Relaxed crystal structures

Zn2SnSb2Te (P3m1), relaxed in r2SCAN+rVV10:
{"group": "P3m1", "cell": {"a": 4.405, "c": 10.752}, "sites": [["Zn", "1a", 0, 0, 0], ["Te", "1a", 0, 0, 0.2567], ["Zn", "1b", "1/3", "2/3", 0.3294], ["Sb", "1b", "1/3", "2/3", 0.5786], ["Sn", "1c", "2/3", "1/3", 0.6975], ["Sb", "1c", "2/3", "1/3", 0.9543]]}

CdZnSnSb2Te (P3m1), relaxed in r2SCAN+rVV10:
{"group": "P3m1", "cell": {"a": 4.49, "c": 11.08}, "sites": [["Zn", "1a", 0, 0, 0], ["Te", "1a", 0, 0, 0.2483], ["Cd", "1b", "1/3", "2/3", 0.3398], ["Sb", "1b", "1/3", "2/3", 0.5973], ["Sn", "1c", "2/3", "1/3", 0.7093], ["Sb", "1c", "2/3", "1/3", 0.959]]}

Zn2SnSb2Te (R3m), relaxed in r2SCAN+rVV10:
{"group": "R3m", "cell": {"a": 4.39, "c": 32.446}, "sites": [["Zn", "3a", 0, 0, 0], ["Te", "3a", 0, 0, 0.0847], ["Zn", "3a", 0, 0, 0.7758], ["Sb", "3a", 0, 0, 0.8589], ["Sn", "3a", 0, 0, 0.2322], ["Sb", "3a", 0, 0, 0.3176]]}

Zn2SnSbAsTe (P3m1), relaxed in r2SCAN+rVV10:
{"group": "P3m1", "cell": {"a": 4.322, "c": 10.452}, "sites": [["Zn", "1a", 0, 0, 0], ["Te", "1a", 0, 0, 0.2596], ["Zn", "1b", "1/3", "2/3", 0.3407], ["As", "1b", "1/3", "2/3", 0.5772], ["Sn", "1c", "2/3", "1/3", 0.6789], ["Sb", "1c", "2/3", "1/3", 0.9433]]}

MgZnSnSb2Te (P3m1), relaxed in r2SCAN+rVV10:
{"group": "P3m1", "cell": {"a": 4.48, "c": 11.038}, "sites": [["Zn", "1a", 0, 0, 0], ["Te", "1a", 0, 0, 0.2521], ["Mg", "1b", "1/3", "2/3", 0.3333], ["Sb", "1b", "1/3", "2/3", 0.595], ["Sn", "1c", "2/3", "1/3", 0.7079], ["Sb", "1c", "2/3", "1/3", 0.9582]]}

CdZnSnSb2Te (P3m1), relaxed in r2SCAN+rVV10:
{"group": "P3m1", "cell": {"a": 4.533, "c": 10.954}, "sites": [["Cd", "1a", 0, 0, 0], ["Te", "1a", 0, 0, 0.2652], ["Zn", "1b", "1/3", "2/3", 0.3301], ["Sb", "1b", "1/3", "2/3", 0.5742], ["Sn", "1c", "2/3", "1/3", 0.6841], ["Sb", "1c", "2/3", "1/3", 0.935]]}

CdZnSnBiSbTe (P3m1), relaxed in r2SCAN+rVV10:
{"group": "P3m1", "cell": {"a": 4.532, "c": 11.195}, "sites": [["Zn", "1a", 0, 0, 0], ["Te", "1a", 0, 0, 0.2483], ["Cd", "1b", "1/3", "2/3", 0.3329], ["Bi", "1b", "1/3", "2/3", 0.5967], ["Sn", "1c", "2/3", "1/3", 0.7145], ["Sb", "1c", "2/3", "1/3", 0.9618]]}

CdZnSnSb2Se (P3m1), relaxed in r2SCAN+rVV10:
{"group": "P3m1", "cell": {"a": 4.414, "c": 10.742}, "sites": [["Zn", "1a", 0, 0, 0], ["Se", "1a", 0, 0, 0.2381], ["Cd", "1b", "1/3", "2/3", 0.3086], ["Sb", "1b", "1/3", "2/3", 0.577], ["Sn", "1c", "2/3", "1/3", 0.6958], ["Sb", "1c", "2/3", "1/3", 0.9523]]}

CdZnSnSbAsTe (P3m1), relaxed in r2SCAN+rVV10:
{"group": "P3m1", "cell": {"a": 4.362, "c": 10.941}, "sites": [["Zn", "1a", 0, 0, 0], ["Te", "1a", 0, 0, 0.2507], ["Cd", "1b", "1/3", "2/3", 0.3525], ["Sb", "1b", "1/3", "2/3", 0.6124], ["Sn", "1c", "2/3", "1/3", 0.7317], ["As", "1c", "2/3", "1/3", 0.9655]]}

ZnAlSnSb3 (P3m1), relaxed in r2SCAN+rVV10:
{"group": "P3m1", "cell": {"a": 4.421, "c": 10.794}, "sites": [["Zn", "1a", 0, 0, 0], ["Sb", "1a", 0, 0, 0.2514], ["Al", "1b", "1/3", "2/3", 0.3247], ["Sb", "1b", "1/3", "2/3", 0.5766], ["Sn", "1c", "2/3", "1/3", 0.6946], ["Sb", "1c", "2/3", "1/3", 0.9508]]}

ZnInSnSb3 (P3m1), relaxed in r2SCAN:
{"group": "P3m1", "cell": {"a": 4.532, "c": 11.115}, "sites": [["Zn", "1a", 0, 0, 0], ["Sb", "1a", 0, 0, 0.2446], ["In", "1b", "1/3", "2/3", 0.3317], ["Sb", "1b", "1/3", "2/3", 0.5937], ["Sn", "1c", "2/3", "1/3", 0.7046], ["Sb", "1c", "2/3", "1/3", 0.955]]}

ZnSnSb2 (F-43m), relaxed in r2SCAN+rVV10:
{"group": "F-43m", "cell": {"a": 12.567}, "sites": [["Zn", "16e", 0.1166, 0.1166, 0.1166], ["Sn", "16e", 0.632, 0.632, 0.632], ["Sb", "4a", 0, 0, 0], ["Sb", "4b", 0.5, 0.5, 0.5], ["Sb", "24g", 0.0197, 0.25, 0.25]]}
